Relaxed crystal structures

Sr3MgGeN4 (Pnna), relaxed in r2SCAN:
{"group": "Pnna", "cell": {"a": 5.94, "b": 10.328, "c": 9.613}, "sites": [["Sr", "4c", 0.25, 0, 0.0925], ["Sr", "8e", 0.1127, 0.1532, 0.4094], ["Mg", "4d", 0.6576, 0.25, 0.25], ["Ge", "4c", 0.25, 0, 0.7681], ["N", "8e", 0.0152, 0.0839, 0.6641], ["N", "8e", 0.1175, 0.6364, 0.6284]]}
